Relaxed surfaces of Sm3B12Si2 (Cmmm)

Miller indices refer to the conventional cell with roughly a = 4.1 Å, b = 23.6 Å, c = 4.1 Å. A slab's termination, or an adsorbate's site, needn't be the most stable one. Unless it was free, the lattice is the bulk crystal's, which may come from another functional.

A (010) slab (24 B, 4 Si and 6 Sm atoms), relaxed in r2SCAN with the first 14 atoms held:
34
Lattice="4.1482 0 0 0 8.258 0 0 0 25.6391" pbc="T T F"
B 2.074 0.822 11.917
B 0.829 2.065 11.9
B 3.319 2.065 11.9
B 2.074 3.307 11.917
B 2.074 4.951 11.917
B 0.829 6.194 11.9
B 3.319 6.194 11.9
B 2.074 7.436 11.917
B 2.074 2.065 13.14
B 2.074 6.194 13.14
Sm 0 0 13.958
Sm 0 4.129 13.958
B 2.074 2.065 14.777
B 2.074 6.194 14.777
Si 0 1.23 7.538
Si 0 7.028 7.538
Si 2.074 2.03 8.585
Si 2.074 6.228 8.585
Sm 0 4.129 9.976
Sm 0 0 10.233
B 2.074 2.044 10.617
B 2.074 6.214 10.617
B 2.074 0.829 16.019
B 0.832 2.063 16.03
B 3.317 2.063 16.03
B 2.074 3.3 16.027
B 2.074 4.958 16.027
B 0.832 6.195 16.03
B 3.317 6.195 16.03
B 2.074 7.429 16.019
B 2.074 2.061 17.352
B 2.074 6.197 17.352
Sm 0 0 17.665
Sm 0 4.129 17.662

A (151) slab (60 B, 10 Si and 15 Sm atoms), relaxed in r2SCAN:
85
Lattice="5.8529 0 0 1.4971 13.6319 0 0 0 26.7292" pbc="T T F"
B 5.86 7.475 7.842
B 0.811 6.071 7.977
B 5.038 6.092 7.983
Si 1.744 10.744 8.005
B 2.12 0.993 8.224
B 3.737 0.996 8.233
B 2.92 2.388 8.159
Sm 2.91 7.91 8.224
Si 5.794 9.376 8.351
Sm 5.863 3.071 8.697
B 2.93 3.855 8.844
B 2.05 5.344 8.767
B 3.808 5.351 8.777
Sm 4.434 12.041 8.872
B 0.866 0.293 9.007
B 4.997 0.305 9.008
B 1.503 12.398 9.107
B 2.957 5.934 10.221
B 2.051 4.421 10.282
B 3.814 4.394 10.271
Si 4.589 9.199 10.433
B 5.853 0.869 10.455
B 2.377 13.008 10.525
B 6.481 12.997 10.524
Sm 5.861 6.438 10.643
Sm 2.93 1.624 10.966
Si 2.969 7.667 11.191
Sm 1.516 10.331 11.203
B 0.891 3.775 11.282
B 4.972 3.759 11.269
B 5.862 2.246 11.359
B 4.431 10.847 11.542
B 3.55 12.391 11.506
B 5.303 12.379 11.504
B 5.86 4.356 12.696
B 0.882 2.821 12.764
B 4.979 2.839 12.773
B 4.42 12.94 12.917
Sm 2.928 4.889 12.997
Si 1.531 7.596 13.002
B 3.547 11.416 12.968
B 5.3 11.427 12.978
Sm 0 0 13.365
Si 5.819 6.036 13.728
Sm 4.422 8.743 13.733
B 2.93 0.692 13.812
B 2.05 2.205 13.752
B 3.803 2.216 13.761
B 1.49 9.276 14.033
B 2.371 10.793 13.956
B 6.468 10.811 13.965
B 3.8 1.241 15.223
B 2.047 1.253 15.225
B 2.919 2.785 15.187
B 6.459 9.857 15.447
B 1.488 11.386 15.37
Sm 5.834 3.301 15.526
Si 4.381 5.965 15.538
B 2.378 9.872 15.46
Sm 4.42 12.008 15.763
Sm 1.489 7.194 16.086
B 0.869 0.635 16.205
B 4.973 0.624 16.204
Si 2.761 4.433 16.296
B 1.497 12.762 16.274
B 5.299 9.211 16.447
B 4.393 7.698 16.509
B 3.536 9.238 16.458
B 5.847 1.234 17.622
B 2.353 13.327 17.721
B 6.484 13.339 17.722
Sm 2.916 1.591 17.857
B 4.42 9.777 17.885
B 3.542 8.28 17.952
B 5.3 8.288 17.962
Sm 1.488 10.56 18.032
Si 1.556 4.256 18.378
Sm 4.44 5.722 18.505
B 3.613 12.636 18.496
B 5.23 12.639 18.505
B 4.43 11.244 18.571
Si 5.606 2.888 18.724
B 2.312 7.54 18.746
B 6.539 7.56 18.752
B 1.49 6.157 18.888

A (131) slab (48 B, 8 Si and 12 Sm atoms), relaxed in r2SCAN with the first 29 atoms held:
68
Lattice="5.8529 0 0 -1.4429 12.3115 0 0 0 25.8346" pbc="T T F"
B 3.541 11.118 10.843
B -0.553 11.134 10.851
B 0.014 1.808 11.048
Si 1.484 7.384 11.61
B 0.014 4.13 11.934
B 0.607 10.719 11.94
B 2.366 10.701 11.935
Sm 4.41 8.62 12.081
Sm 2.94 4.735 12.165
B 0.89 2.636 12.306
B 4.984 2.653 12.311
B 1.484 9.225 12.312
Si 0.014 5.971 12.636
B 1.484 11.547 13.198
B 2.05 2.221 13.395
B 3.809 2.237 13.403
Sm 0 0 13.49
B 0.601 10.075 13.577
B 2.36 10.091 13.585
B 2.926 0.765 13.782
Si 4.396 6.341 14.344
B 2.926 3.087 14.668
B -0.574 9.658 14.669
B 3.52 9.675 14.674
Sm 1.47 7.577 14.815
Sm 0 3.691 14.899
B 2.044 1.61 15.045
B 3.803 1.593 15.04
B 4.396 8.181 15.046
B 2.936 1.31 7.944
B 2.014 4.343 7.972
B 3.826 4.371 7.981
B 2.932 2.913 8.226
Sm 0.003 2.084 8.295
B 0.688 12.265 8.287
B 2.3 12.265 8.283
Si 4.551 8.402 8.813
B 2.911 5.213 9.176
B -0.574 11.714 9.174
B 3.562 11.725 9.17
Sm 0.002 5.637 9.282
Sm 1.493 9.869 9.434
B 2.087 3.703 9.616
B 3.782 3.696 9.614
B 4.417 10.238 9.591
Si 2.87 7.119 9.715
B 0.003 0.264 10.467
B 0.892 3.281 10.679
B 4.976 3.273 10.672
Sm 2.939 1.116 10.866
Si 2.847 4.921 15.469
B 4.41 10.506 15.921
B 0.838 1.203 16.091
B 4.998 1.188 16.088
B -0.564 9.067 16.359
B 3.543 9.06 16.356
Sm 1.499 11.205 16.455
B 4.413 12.029 16.542
B 0.681 8.534 17.3
B 2.306 8.513 17.303
B -0.013 2.029 17.419
Si 1.515 5.198 17.442
Sm 4.425 6.646 17.374
Sm 2.906 2.325 17.585
B 0.913 0.565 17.741
B 4.933 0.559 17.741
B 1.495 7.158 17.664
Si -0.229 3.904 18.137
